Relaxed point defects in Hf7TiO16 (P-1)

Each is one defect in a periodic cell, named by the atoms that it adds and removes. Nearby atoms may have rearranged, and its site needn't be the most stable one. Unless it was free, the lattice is the bulk crystal's, which may come from another functional.

O in place of one Ti atom (Hf28O65Ti3, charge -4), loosely relaxed in r2SCAN:
96
Lattice="5.0514 -3.9134 -7.8987 -6.2215 -8.1871 0.0004 -5.5489 4.2761 -7.8934" pbc="T T T"
O -5.444 -6.657 -14.868
O -2.358 -2.606 -14.943
O -5.464 -3.935 -13.879
O -2.348 0.161 -13.93
Hf -3.374 -3.689 -13.574
Hf -6.515 -7.748 -13.519
O -1.418 -4.377 -12.992
O -4.575 -8.413 -12.895
Hf -3.15 -0.544 -12.103
O -4.07 -5.071 -11.951
Hf -6.359 -4.649 -12.036
O -0.938 -1.011 -12.037
O -2.837 -2.66 -11.781
O -6.012 -6.705 -11.689
Hf -3.809 -7.127 -11.571
Hf -0.679 -3.007 -11.585
O -8.32 -5.077 -11.321
O -2.643 -8.824 -10.987
O -4.878 -0.579 -10.982
O 0.406 -4.774 -10.925
O -5.393 -3.242 -10.865
O -2.406 0.571 -10.758
O -7.52 -4.334 -10.318
Hf -3.581 -4.004 -10.149
O -2.55 -6.028 -9.982
O 0.445 -1.963 -9.977
O -7.982 -1.876 -9.978
Hf -0.634 0.158 -10.045
O -4.602 -7.849 -9.763
O -1.529 -3.737 -9.757
Ti -0.524 -5.801 -9.652
Hf -3.714 -9.871 -9.576
Hf -5.902 -1.682 -9.603
O -1.797 -10.527 -8.995
O 1.279 -6.409 -9.011
O -3.969 -2.362 -8.994
O -4.645 -5.094 -8.838
O -6.952 -6.653 -8.701
O -1.581 -1.075 -8.742
Hf -3.487 -6.779 -8.177
Hf -8.82 -2.803 -8.187
Hf -0.423 -2.713 -8.168
Hf -5.649 1.428 -8.205
O -1.331 -7.185 -7.976
O 1.775 -3.055 -7.959
O -6.579 -3.042 -8.02
O -3.631 0.936 -7.869
O -3.239 -8.85 -7.78
O -0.137 -4.789 -7.828
O -5.474 -0.704 -7.793
Hf -1.057 -9.265 -7.597
Hf -6.366 -5.144 -7.637
Hf 2.07 -5.129 -7.599
Hf -3.286 -1.048 -7.601
O -8.449 -4.667 -7.515
O -5.069 -6.767 -6.907
O -2.08 -2.749 -6.948
O -2.74 -5.446 -6.814
O -8.022 -1.456 -6.77
O 0.391 -1.375 -6.847
O -4.962 2.738 -6.793
Hf -3.02 2.058 -6.281
Hf -0.855 -6.155 -6.178
Ti -6.226 -2.051 -6.176
Ti 2.192 -2.025 -6.15
O -5.195 -4.089 -6.048
O -2.077 -0.004 -6.046
O -1.97 -10.02 -5.836
O -7.15 -5.926 -5.751
O 1.196 -5.926 -5.828
O -4.148 -1.81 -5.795
Hf -6.214 -7.909 -5.705
Hf -3.142 -3.832 -5.633
O -4.319 -8.636 -5.141
O -1.214 -4.505 -5.021
O -7.131 -3.101 -4.866
O 1.242 -3.079 -4.912
O -1.903 -7.227 -4.789
O -4.046 0.949 -4.798
Hf -6.021 -4.845 -4.243
Hf -2.922 -0.72 -4.236
O -0.755 -1.092 -4.128
O -3.89 -5.21 -4.027
O -5.715 -6.948 -3.863
O -2.64 -2.788 -3.82
Hf -3.555 -7.405 -3.58
Hf -0.426 -3.146 -3.644
O -5.319 -3.485 -2.809
O -2.197 0.536 -2.823
Hf -3.386 -4.196 -2.204
Hf -0.23 -0.129 -2.233
O 0.5 -2.095 -2.126
O -4.487 -7.839 -1.804
O -1.33 -3.932 -1.85
O -4.386 -5.202 -0.791
O -1.31 -1.1 -0.797

O in place of one Ti atom (Hf28O65Ti3, charge -1, atomic moments summing to 0.9 μB), loosely relaxed in r2SCAN:
96
Lattice="5.0514 -3.9134 -7.8987 -6.2215 -8.1871 0.0004 -5.5489 4.2761 -7.8934" pbc="T T T"
O -2.366 -2.587 -14.964
O -5.457 -6.664 -14.865
O -5.396 -3.915 -13.927
O -2.344 0.183 -13.939
Hf -3.291 -3.713 -13.622
Hf -6.502 -7.751 -13.514
O -1.392 -4.367 -13.001
O -4.583 -8.424 -12.883
Hf -6.16 -4.679 -12.188
Hf -3.245 -0.612 -12.217
O -4.044 -5.049 -11.977
O -2.863 -2.664 -11.809
O -1.114 -0.85 -11.835
O -5.919 -6.699 -11.697
Hf -3.754 -7.131 -11.588
Hf -0.698 -2.995 -11.567
O -2.637 -8.81 -10.981
O -2.243 1.109 -10.97
O -7.963 -4.879 -10.861
O 0.384 -4.744 -10.923
O -4.788 -0.567 -10.934
O -8.915 -5.846 -10.652
O -5.561 -3.419 -10.736
Hf -3.582 -4.023 -10.123
O -2.547 -6.022 -9.982
O -7.963 -2.021 -10.008
O 0.467 -1.937 -9.981
Hf -0.397 0.155 -10.026
O -1.542 -3.694 -9.755
O -4.573 -7.857 -9.732
Ti -0.525 -5.798 -9.654
Hf -3.674 -9.898 -9.57
Hf -5.91 -1.711 -9.577
O -1.767 -10.531 -9.003
O 1.284 -6.402 -9.019
O -3.96 -2.341 -9.038
O -6.912 -6.492 -8.909
O -4.565 -5.077 -8.753
O -1.562 -0.96 -8.795
Hf -8.826 -2.818 -8.183
Hf -0.417 -2.704 -8.178
Hf -5.654 1.422 -8.193
Hf -3.458 -6.776 -8.148
O -1.325 -7.188 -7.97
O -6.56 -3.062 -8.013
O 1.772 -3.048 -7.965
O -3.628 0.953 -7.902
O -0.14 -4.783 -7.825
O -5.467 -0.714 -7.79
O -3.217 -8.878 -7.743
Hf -1.055 -9.27 -7.613
Hf -6.337 -5.145 -7.614
Hf 2.078 -5.107 -7.636
O -8.448 -4.695 -7.569
Hf -3.274 -1.037 -7.623
O -2.074 -2.737 -6.989
O -5.105 -6.836 -6.943
O -7.999 -1.477 -6.792
O 0.409 -1.381 -6.814
O -2.749 -5.488 -6.739
O -4.992 2.707 -6.741
Hf -3.016 2.063 -6.277
Hf -0.869 -6.15 -6.174
Ti -6.177 -2.059 -6.196
Ti 2.193 -2.011 -6.145
O -5.172 -4.075 -6.033
O -2.084 0.013 -6.047
O -1.928 -10.001 -5.751
O -7.145 -5.92 -5.767
O 1.218 -5.868 -5.793
O -4.134 -1.795 -5.81
Hf -6.23 -7.92 -5.672
Hf -3.12 -3.797 -5.644
O -4.275 -8.674 -5.017
O -1.204 -4.514 -5.01
O -7.124 -3.097 -4.878
O 1.247 -3.089 -4.886
O -1.869 -7.3 -4.76
O -4.068 0.984 -4.776
Hf -6.028 -4.817 -4.241
Hf -2.943 -0.701 -4.232
O -0.755 -1.096 -4.123
O -3.878 -5.192 -4.015
O -5.723 -6.908 -3.877
O -2.643 -2.778 -3.822
Hf -3.618 -7.232 -3.64
Hf -0.452 -3.148 -3.649
O -5.309 -3.473 -2.806
O -2.188 0.531 -2.82
Hf -3.388 -4.183 -2.184
Hf -0.222 -0.138 -2.244
O 0.467 -2.127 -2.122
O -4.449 -7.885 -1.878
O -1.333 -4 -1.865
O -4.375 -5.228 -0.809
O -1.294 -1.093 -0.805

O in place of one Ti atom (Hf28O65Ti3, charge -3, atomic moments summing to 0.9 μB), loosely relaxed in r2SCAN:
96
Lattice="5.0514 -3.9134 -7.8987 -6.2215 -8.1871 0.0004 -5.5489 4.2761 -7.8934" pbc="T T T"
O -2.363 -2.591 -14.953
O -5.472 -6.656 -14.883
O -5.446 -3.934 -13.913
O -2.363 0.19 -13.932
Hf -3.356 -3.669 -13.587
Hf -6.521 -7.765 -13.531
O -1.426 -4.361 -13.001
O -4.571 -8.421 -12.918
Hf -6.271 -4.669 -12.118
Hf -3.155 -0.523 -12.093
O -4.083 -5.062 -11.953
O -0.949 -1.017 -12.036
O -2.856 -2.651 -11.77
O -5.987 -6.727 -11.741
Hf -3.818 -7.133 -11.585
Hf -0.686 -3.014 -11.593
O -2.662 -8.814 -10.99
O -8.09 -4.866 -11.014
O -4.859 -0.558 -10.953
O 0.399 -4.769 -10.928
O -5.449 -3.233 -10.889
O -2.341 0.686 -10.847
O -7.062 -4.833 -10.052
Hf -3.586 -4.003 -10.149
Hf -0.618 0.137 -10.071
O -2.567 -6.022 -9.987
O -7.972 -2.008 -10.018
O 0.438 -1.955 -9.982
O -4.62 -7.841 -9.767
O -1.539 -3.74 -9.758
Ti -0.546 -5.784 -9.654
Hf -3.721 -9.871 -9.575
Hf -5.916 -1.685 -9.604
O -1.801 -10.52 -9.005
O 1.268 -6.403 -9.016
O -3.991 -2.37 -9
O -4.656 -5.09 -8.83
O -1.603 -1.077 -8.787
O -6.953 -6.728 -8.635
Hf -3.492 -6.779 -8.177
Hf -8.841 -2.797 -8.177
Hf -0.425 -2.706 -8.172
Hf -5.654 1.428 -8.208
O -1.338 -7.18 -7.984
O -6.585 -3.02 -7.988
O 1.769 -3.049 -7.959
O -3.634 0.933 -7.888
O -3.244 -8.851 -7.768
O -0.145 -4.781 -7.832
O -5.48 -0.698 -7.793
Hf -1.074 -9.259 -7.609
Hf -6.373 -5.13 -7.633
Hf 2.059 -5.122 -7.604
O -8.462 -4.669 -7.554
Hf -3.295 -1.045 -7.612
O -2.078 -2.738 -6.957
O -5.066 -6.781 -6.892
O -2.749 -5.446 -6.81
O -8.039 -1.442 -6.779
O 0.403 -1.372 -6.832
O -4.968 2.727 -6.8
Hf -3.018 2.055 -6.295
Hf -0.867 -6.154 -6.175
Ti -6.226 -2.043 -6.195
O -5.201 -4.089 -6.055
Ti 2.193 -2.045 -6.132
O -2.076 -0.005 -6.054
O -1.97 -9.998 -5.8
O -7.163 -5.915 -5.767
O 1.193 -5.911 -5.823
O -4.156 -1.808 -5.806
Hf -6.229 -7.915 -5.704
Hf -3.142 -3.814 -5.65
O -4.3 -8.679 -5.023
O -1.23 -4.515 -5.011
O -7.144 -3.086 -4.877
O 1.214 -3.093 -4.921
O -1.92 -7.262 -4.8
O -4.05 0.95 -4.808
Hf -6.057 -4.813 -4.253
Hf -2.931 -0.714 -4.236
O -0.762 -1.087 -4.125
O -3.904 -5.193 -4.023
O -5.752 -6.911 -3.882
O -2.65 -2.785 -3.826
Hf -3.647 -7.264 -3.645
Hf -0.443 -3.147 -3.646
O -5.329 -3.471 -2.815
O -2.203 0.54 -2.823
Hf -3.405 -4.174 -2.195
Hf -0.239 -0.133 -2.232
O 0.483 -2.106 -2.129
O -4.484 -7.825 -1.857
O -1.357 -3.974 -1.856
O -4.388 -5.213 -0.815
O -1.315 -1.093 -0.799

Hf in place of one O atom (Hf29O63Ti4, charge +2), loosely relaxed in r2SCAN:
96
Lattice="5.0514 -3.9134 -7.8987 -6.2215 -8.1871 0.0004 -5.5489 4.2761 -7.8934" pbc="T T T"
O -5.422 -6.645 -14.888
O -2.303 -2.553 -14.919
O -5.381 -3.868 -13.946
O -2.336 0.339 -13.792
Hf -6.46 -7.735 -13.562
Hf -3.303 -3.707 -13.624
O -1.389 -4.389 -12.987
O -4.585 -8.363 -12.859
Hf -8.822 -6.053 -12.092
Hf -6.175 -4.535 -12.117
Hf -3.236 -0.737 -12.128
O -4.13 -5.088 -11.95
O -1.023 -0.979 -11.943
O -2.869 -2.737 -11.776
Hf -3.704 -7.087 -11.573
Hf -0.683 -3.053 -11.577
O -2.616 -8.797 -10.996
O -4.883 -0.648 -10.985
O 0.424 -4.767 -10.899
O -7.932 -4.659 -10.892
O -5.485 -3.325 -10.706
O -2.509 0.659 -10.669
Hf -3.579 -4.018 -10.104
Hf -0.499 0.042 -10.141
O -2.56 -6.02 -9.987
O -7.931 -1.924 -9.976
O 0.455 -1.944 -10.02
O -4.719 2.171 -9.996
O -4.661 -7.801 -9.837
O -1.532 -3.725 -9.758
Hf -3.687 -9.89 -9.685
Ti -0.521 -5.81 -9.648
Hf -5.868 -1.683 -9.533
Ti -8.919 -5.868 -9.356
O -1.763 -10.519 -9.01
O -7.105 -6.439 -9.013
O 1.313 -6.411 -8.988
O -3.931 -2.348 -8.99
O -4.628 -5.107 -8.778
O -1.53 -0.985 -8.764
Hf -3.476 -6.769 -8.184
Hf -8.785 -2.714 -8.165
Hf -0.439 -2.737 -8.222
Hf -5.645 1.421 -8.17
O 1.777 -3.12 -8.108
O -1.332 -7.195 -8.007
O -6.573 -3.062 -7.962
O -3.457 1.054 -7.963
O -3.251 -8.873 -7.834
O -0.127 -4.801 -7.838
O -5.359 -0.641 -7.763
Hf 2.098 -5.141 -7.651
O -8.49 -4.764 -7.717
Hf -1.002 -9.234 -7.637
Hf -6.291 -5.137 -7.59
Hf -3.222 -1.061 -7.594
O -5.179 -6.886 -7.02
O -2.082 -2.746 -7.012
O -2.762 -5.491 -6.79
O -7.963 -1.431 -6.801
O 0.349 -1.398 -6.844
O -4.929 2.685 -6.745
Ti 2.146 -1.965 -6.559
Hf -0.831 -6.123 -6.239
O -5.161 -4.125 -6.05
Ti -6.142 -2.055 -6.15
Hf -3.01 2.053 -6.116
O -2.064 -0.003 -6.008
O -7.154 -5.9 -5.764
O 1.26 -5.864 -5.828
O -4.119 -1.822 -5.79
O -1.857 -9.9 -5.747
Hf -3.115 -3.819 -5.661
Hf -6.227 -7.939 -5.647
O -1.178 -4.467 -5.071
O -4.246 -8.682 -5.002
O -7.086 -3.091 -4.883
O -1.841 -7.192 -4.806
O 1.239 -3.089 -4.821
O -4.041 0.946 -4.78
Hf -5.982 -4.812 -4.226
Hf -2.914 -0.758 -4.198
O -0.705 -1.127 -4.051
O -3.838 -5.16 -4.016
O -5.672 -6.909 -3.859
O -2.623 -2.805 -3.818
Hf -0.452 -3.203 -3.672
Hf -3.513 -7.189 -3.626
O -2.136 0.553 -2.872
O -5.288 -3.476 -2.793
Hf -3.34 -4.148 -2.2
Hf -0.182 -0.088 -2.231
O -4.37 -7.959 -1.828
O -1.265 -3.902 -1.827
O -1.228 -1.151 -0.86
O -4.349 -5.235 -0.833

Hf in place of one O atom (Hf29O63Ti4, charge +4), loosely relaxed in r2SCAN:
96
Lattice="5.0514 -3.9134 -7.8987 -6.2215 -8.1871 0.0004 -5.5489 4.2761 -7.8934" pbc="T T T"
O -5.419 -6.64 -14.885
O -2.313 -2.559 -14.921
O -5.391 -3.882 -13.948
O -2.3 0.267 -13.752
Hf -6.447 -7.766 -13.596
Hf -3.303 -3.72 -13.625
O -1.38 -4.386 -12.989
O -4.599 -8.36 -12.837
Hf -8.709 -6.116 -12.166
Hf -6.168 -4.531 -12.134
Hf -3.222 -0.782 -12.122
O -4.15 -5.102 -11.959
O -1.034 -0.988 -11.886
O -2.876 -2.762 -11.773
Hf -3.668 -7.08 -11.58
Hf -0.683 -3.058 -11.571
O -2.598 -8.789 -11.008
O -4.844 -0.623 -10.971
O -7.996 -4.764 -10.921
O 0.426 -4.771 -10.887
O -5.51 -3.34 -10.709
O -2.486 0.76 -10.682
Hf -3.592 -4.023 -10.11
Hf -0.51 0.061 -10.125
O -2.559 -6.013 -9.993
O 0.461 -1.952 -9.997
O -7.925 -1.942 -9.982
O -4.707 2.181 -9.959
O -4.674 -7.775 -9.871
Hf -3.685 -9.891 -9.761
O -1.544 -3.729 -9.756
Ti -0.507 -5.826 -9.65
Hf -5.86 -1.686 -9.536
Ti -8.983 -5.81 -9.248
O -1.785 -10.512 -9.014
O -7.155 -6.409 -8.986
O 1.319 -6.42 -8.978
O -3.937 -2.36 -8.99
O -4.64 -5.103 -8.778
O -1.556 -0.987 -8.789
Hf -0.489 -2.775 -8.262
Hf -3.489 -6.734 -8.195
Hf -8.774 -2.688 -8.151
Hf -5.664 1.402 -8.168
O -1.359 -7.211 -8.006
O -6.576 -3.064 -7.959
O 1.759 -3.081 -8.044
O -3.441 1.07 -7.97
O -3.325 -8.854 -7.891
O -0.12 -4.811 -7.84
O -5.348 -0.644 -7.761
Hf -0.987 -9.235 -7.669
O -8.509 -4.764 -7.697
Hf 2.101 -5.157 -7.63
Hf -6.28 -5.128 -7.578
Hf -3.222 -1.069 -7.595
O -5.186 -6.886 -7.008
O -2.077 -2.737 -7.008
O 0.292 -1.33 -6.888
O -2.756 -5.488 -6.788
O -7.946 -1.43 -6.795
Ti 2.002 -1.802 -6.698
O -4.92 2.654 -6.732
Hf -0.837 -6.13 -6.24
Ti -6.12 -2.048 -6.146
Hf -3.013 2.04 -6.069
O -5.145 -4.124 -6.048
O -2.07 0.008 -6
O -1.932 -9.889 -5.844
O 1.261 -5.877 -5.81
O -4.109 -1.823 -5.781
O -7.154 -5.891 -5.738
Hf -3.102 -3.825 -5.655
Hf -6.259 -7.878 -5.6
O -1.147 -4.462 -5.078
O -4.23 -8.721 -5.042
O -7.058 -3.086 -4.878
O -1.839 -7.201 -4.784
O 1.299 -3.039 -4.849
O -4.035 0.943 -4.751
Hf -5.951 -4.798 -4.223
Hf -2.917 -0.782 -4.194
O -0.684 -1.125 -4.051
O -3.819 -5.171 -4.017
O -5.646 -6.913 -3.836
O -2.6 -2.814 -3.814
Hf -0.421 -3.203 -3.688
Hf -3.509 -7.203 -3.616
O -2.127 0.533 -2.874
O -5.271 -3.48 -2.787
Hf -3.317 -4.147 -2.204
Hf -0.182 -0.1 -2.212
O -4.341 -8.002 -1.797
O -1.246 -3.907 -1.836
O -4.333 -5.245 -0.84
O -1.232 -1.144 -0.837

Hf in place of one O atom (Hf29O63Ti4, charge +6), relaxed in r2SCAN:
96
Lattice="5.0514 -3.9134 -7.8987 -6.2215 -8.1871 0.0004 -5.5489 4.2761 -7.8934" pbc="T T T"
O -5.455 -6.614 -14.887
O -2.264 -2.646 -14.853
O -2.354 0.267 -13.976
O -5.435 -3.898 -13.874
Hf -6.486 -7.708 -13.547
Hf -3.383 -3.65 -13.465
O -4.512 -8.327 -12.984
O -1.424 -4.357 -12.806
Hf -6.281 -4.656 -12.059
Hf -3.136 -0.473 -12.064
O -4.087 -5.011 -11.943
O -0.964 -0.846 -11.89
Ti -0.993 -5.875 -11.783
O -5.974 -6.706 -11.696
O -2.785 -2.6 -11.675
Hf -3.847 -7.068 -11.622
Hf -0.623 -2.843 -11.452
O -2.606 -8.728 -11.081
O -4.803 -0.552 -10.957
O 0.348 -4.746 -10.91
O -7.978 -4.716 -10.841
O -5.483 -3.305 -10.757
O -2.396 0.846 -10.659
O -2.285 -5.883 -10.352
Hf -3.568 -3.91 -10.102
Hf -0.468 0.183 -10.069
O -7.942 -1.902 -9.959
O -4.742 2.216 -9.956
O -4.527 -7.742 -9.777
O 0.528 -1.903 -9.839
Hf -3.566 -9.744 -9.701
Hf -5.865 -1.647 -9.676
Ti -8.913 -5.766 -9.607
O -1.498 -3.66 -9.559
Hf -0.45 -5.636 -9.147
O -1.752 -10.473 -9.031
O -7.078 -6.4 -8.966
O 1.364 -6.421 -8.917
O -3.973 -2.304 -8.947
O -4.522 -5.159 -8.828
O -1.557 -0.87 -8.68
Hf -8.854 -2.698 -8.164
Hf -5.604 1.456 -8.17
Hf -3.518 -6.798 -8.057
O -6.574 -3.066 -8.051
Hf -0.554 -2.533 -8.067
O -1.27 -7.088 -7.955
O -3.517 1.033 -7.963
O -3.199 -8.895 -7.78
O -8.488 -4.76 -7.795
O -5.439 -0.661 -7.758
O 0.292 -4.437 -7.69
Hf -1.019 -9.221 -7.585
Hf -6.279 -5.138 -7.628
Hf -3.271 -0.994 -7.555
Hf 2.277 -5.275 -7.466
O -5.143 -6.893 -6.979
O -2.132 -2.615 -6.858
O -2.622 -5.409 -6.819
O 0.631 -1.49 -6.813
O -7.964 -1.387 -6.781
O -4.949 2.715 -6.728
Ti -6.18 -1.975 -6.588
Hf -3.018 2.077 -6.19
O -5.128 -4.22 -6.098
Hf -0.826 -6.14 -5.978
O -2.097 -0.008 -5.979
Ti 2.321 -1.894 -5.899
O -7.137 -5.933 -5.821
O -1.916 -9.944 -5.73
Hf -6.23 -7.991 -5.651
O 1.279 -5.923 -5.696
O -4.33 -1.834 -5.662
Hf -3.143 -3.827 -5.595
O -4.254 -8.594 -4.964
O -1.175 -4.456 -4.957
O -7.038 -3.067 -4.979
O 1.344 -3.012 -4.765
O -1.879 -7.225 -4.736
O -4.042 1.017 -4.727
Hf -5.97 -4.958 -4.324
Hf -2.898 -0.694 -4.158
O -3.842 -5.201 -4.013
O -0.713 -1.073 -4.044
O -5.714 -6.946 -3.865
O -2.622 -2.752 -3.795
Hf -3.536 -7.245 -3.557
Hf -0.401 -3.124 -3.64
O -5.219 -3.401 -2.979
O -2.215 0.537 -2.724
Hf -3.3 -4.153 -2.205
Hf -0.206 -0.077 -2.196
O -4.396 -7.953 -1.793
O -1.247 -3.879 -1.842
O -4.388 -5.197 -0.855
O -1.214 -1.131 -0.798

Hf in place of one O atom (Hf29O63Ti4, charge +3, atomic moments summing to 2.4 μB), loosely relaxed in r2SCAN:
96
Lattice="5.0514 -3.9134 -7.8987 -6.2215 -8.1871 0.0004 -5.5489 4.2761 -7.8934" pbc="T T T"
O -5.422 -6.665 -14.914
O -2.315 -2.55 -14.914
O -5.366 -3.84 -13.964
O -2.327 0.36 -13.786
Hf -6.441 -7.8 -13.627
Hf -3.286 -3.713 -13.633
O -1.387 -4.396 -12.982
O -4.62 -8.331 -12.82
Hf -8.774 -6.053 -12.201
Hf -6.163 -4.44 -12.137
Hf -3.245 -0.737 -12.128
O -4.176 -5.128 -11.939
O -1.027 -0.946 -11.926
O -2.87 -2.741 -11.784
Hf -3.615 -7.099 -11.562
Hf -0.681 -3.043 -11.58
O -2.585 -8.805 -10.989
O -7.896 -4.721 -10.975
O 0.421 -4.759 -10.893
O -4.847 -0.619 -10.945
O -5.466 -3.285 -10.715
O -2.45 0.757 -10.746
Hf -3.586 -4.012 -10.096
Hf -0.527 0.041 -10.077
O -2.553 -6.019 -9.99
O -7.927 -1.953 -9.978
O 0.441 -1.938 -10.012
O -4.793 2.157 -9.951
O -4.668 -7.787 -9.865
O -1.543 -3.724 -9.766
Hf -3.691 -9.899 -9.709
Ti -0.513 -5.824 -9.655
Hf -5.87 -1.678 -9.522
Ti -8.982 -5.824 -9.342
O -1.774 -10.531 -8.999
O -7.104 -6.433 -9
O 1.305 -6.422 -8.983
O -3.939 -2.352 -8.974
O -4.63 -5.107 -8.781
O -1.567 -0.994 -8.777
Hf -3.485 -6.76 -8.182
Hf -0.475 -2.759 -8.241
Hf -8.767 -2.735 -8.16
Hf -5.659 1.394 -8.178
O 1.74 -3.12 -8.131
O -1.343 -7.205 -8.014
O -6.561 -3.067 -7.964
O -3.484 1.035 -7.937
O -3.259 -8.878 -7.846
O -0.139 -4.807 -7.846
Hf -0.983 -9.242 -7.656
Hf 2.087 -5.139 -7.653
O -8.489 -4.746 -7.651
O -5.382 -0.663 -7.735
Hf -6.3 -5.15 -7.595
Hf -3.241 -1.057 -7.579
O -5.179 -6.897 -7.012
O -2.097 -2.747 -7.014
O -2.76 -5.488 -6.794
O -7.961 -1.447 -6.79
O 0.273 -1.391 -6.842
O -4.928 2.675 -6.759
Ti 2.044 -1.91 -6.646
Hf -0.827 -6.101 -6.259
Ti -6.119 -2.057 -6.16
O -5.147 -4.129 -6.052
Hf -2.987 2.041 -6.124
O -2.071 0.005 -5.999
O 1.261 -5.838 -5.821
O -4.12 -1.819 -5.774
O -1.763 -9.914 -5.699
O -7.145 -5.905 -5.738
Hf -3.105 -3.822 -5.655
Hf -6.242 -7.922 -5.622
O -1.163 -4.458 -5.07
O -4.236 -8.676 -5.019
O -7.051 -3.098 -4.876
O -1.829 -7.156 -4.802
O 1.247 -3.072 -4.801
O -4.042 0.96 -4.772
Hf -5.949 -4.826 -4.232
Hf -2.919 -0.763 -4.193
O -3.825 -5.173 -4.015
O -0.703 -1.123 -4.048
O -5.656 -6.916 -3.836
O -2.62 -2.805 -3.806
Hf -0.444 -3.194 -3.658
Hf -3.513 -7.2 -3.615
O -2.132 0.548 -2.874
O -5.278 -3.477 -2.797
Hf -3.334 -4.157 -2.201
Hf -0.185 -0.109 -2.215
O -4.341 -8.02 -1.833
O -1.275 -3.925 -1.814
O -4.347 -5.255 -0.846
O -1.247 -1.142 -0.834

Hf in place of one O atom (Hf29O63Ti4, charge +5, atomic moments summing to 1 μB), relaxed in r2SCAN:
96
Lattice="5.0514 -3.9134 -7.8987 -6.2215 -8.1871 0.0004 -5.5489 4.2761 -7.8934" pbc="T T T"
O -5.482 -6.632 -14.901
O -2.282 -2.654 -14.846
O -2.372 0.257 -13.988
O -5.435 -3.906 -13.851
Hf -6.476 -7.704 -13.528
Hf -3.394 -3.647 -13.433
O -4.507 -8.306 -12.958
O -1.369 -4.4 -12.87
Hf -3.129 -0.494 -12.068
Hf -6.287 -4.649 -12.039
O -4.059 -4.995 -11.902
O -0.959 -0.864 -11.886
O -5.973 -6.686 -11.687
O -2.775 -2.614 -11.681
Hf -3.788 -7.037 -11.566
Hf -0.622 -2.904 -11.5
O -2.622 -8.745 -11.004
O 0.403 -4.764 -10.99
O -4.805 -0.571 -10.96
O -8 -4.717 -10.854
O -5.491 -3.328 -10.727
O -2.403 0.833 -10.655
Hf -3.569 -3.969 -10.068
Hf -0.466 0.176 -10.073
O -7.957 -1.897 -9.977
O -2.578 -5.987 -9.938
O 0.534 -1.967 -9.862
O -4.749 2.202 -9.935
O -4.601 -7.779 -9.745
O -1.473 -3.719 -9.652
Hf -5.865 -1.667 -9.651
Hf -3.602 -9.745 -9.648
Ti -8.919 -5.776 -9.613
Hf -0.555 -5.712 -9.33
O -1.791 -10.51 -8.972
O -7.09 -6.376 -8.963
O -3.947 -2.294 -8.966
O 1.332 -6.459 -8.93
O -4.607 -5.042 -8.709
O -1.516 -0.891 -8.689
Hf -8.892 -2.712 -8.199
Hf -3.48 -6.75 -8.13
O -6.667 -3.065 -8.06
Hf -0.521 -2.595 -8.111
Hf -5.609 1.439 -8.148
O -3.517 1.028 -7.953
O -1.246 -7.088 -7.916
O -3.176 -8.846 -7.78
O -8.543 -4.771 -7.808
O -5.435 -0.669 -7.763
O 0.221 -4.522 -7.749
Hf -1.033 -9.217 -7.577
Hf -6.32 -5.103 -7.616
Hf -3.244 -0.994 -7.583
Hf 2.227 -5.309 -7.506
O -5.163 -6.831 -6.99
O -2.11 -2.666 -6.931
O 0.667 -1.54 -6.852
O -2.667 -5.439 -6.769
O -8.128 -1.36 -6.798
O -4.959 2.708 -6.71
Ti -6.371 -1.893 -6.571
Hf -3.014 2.111 -6.183
Hf -0.811 -6.151 -6.025
O -2.002 0.032 -6.012
O -5.16 -3.937 -5.925
Ti 2.328 -1.923 -5.894
O -7.134 -5.847 -5.792
O -1.923 -9.951 -5.721
Hf -6.165 -7.96 -5.691
O 1.275 -5.925 -5.696
O -4.071 -1.696 -5.67
Hf -3.066 -3.84 -5.607
O -4.24 -8.587 -4.995
O -1.142 -4.444 -4.98
O -7.096 -2.989 -4.815
O -1.864 -7.204 -4.731
O 1.357 -3.008 -4.736
O -3.984 1.028 -4.73
Ti -5.436 -2.074 -4.368
Hf -6.025 -4.929 -4.262
Hf -2.773 -0.64 -4.185
O -3.865 -5.181 -4.014
O -0.677 -1.081 -4.041
O -5.721 -6.941 -3.872
O -2.627 -2.748 -3.79
Hf -3.539 -7.226 -3.584
Hf -0.389 -3.139 -3.617
O -5.288 -3.376 -2.925
O -2.185 0.556 -2.708
Hf -3.311 -4.157 -2.2
Hf -0.211 -0.079 -2.176
O -4.41 -7.954 -1.826
O -1.25 -3.894 -1.837
O -4.446 -5.227 -0.908
O -1.237 -1.161 -0.809
